Relaxed crystal structures

NbCo2Al5 (I4/mmm), relaxed in r2SCAN:
{"group": "I4/mmm", "cell": {"a": 3.894, "c": 14.286}, "sites": [["Nb", "2a", 0, 0, 0], ["Al", "8g", 0, 0.5, 0.1477], ["Al", "2b", 0, 0, 0.5], ["Co", "4e", 0, 0, 0.2437]]}

WCo2ZnAl4 (I4/mmm), relaxed in r2SCAN:
{"group": "I4/mmm", "cell": {"a": 3.865, "c": 13.886}, "sites": [["W", "2a", 0, 0, 0], ["Al", "8g", 0, 0.5, 0.1444], ["Zn", "2b", 0, 0, 0.5], ["Co", "4e", 0, 0, 0.2439]]}

MoCo2ZnAl4 (I4/mmm), relaxed in r2SCAN:
{"group": "I4/mmm", "cell": {"a": 3.866, "c": 13.897}, "sites": [["Mo", "2a", 0, 0, 0], ["Al", "8g", 0, 0.5, 0.1444], ["Zn", "2b", 0, 0, 0.5], ["Co", "4e", 0, 0, 0.2438]]}
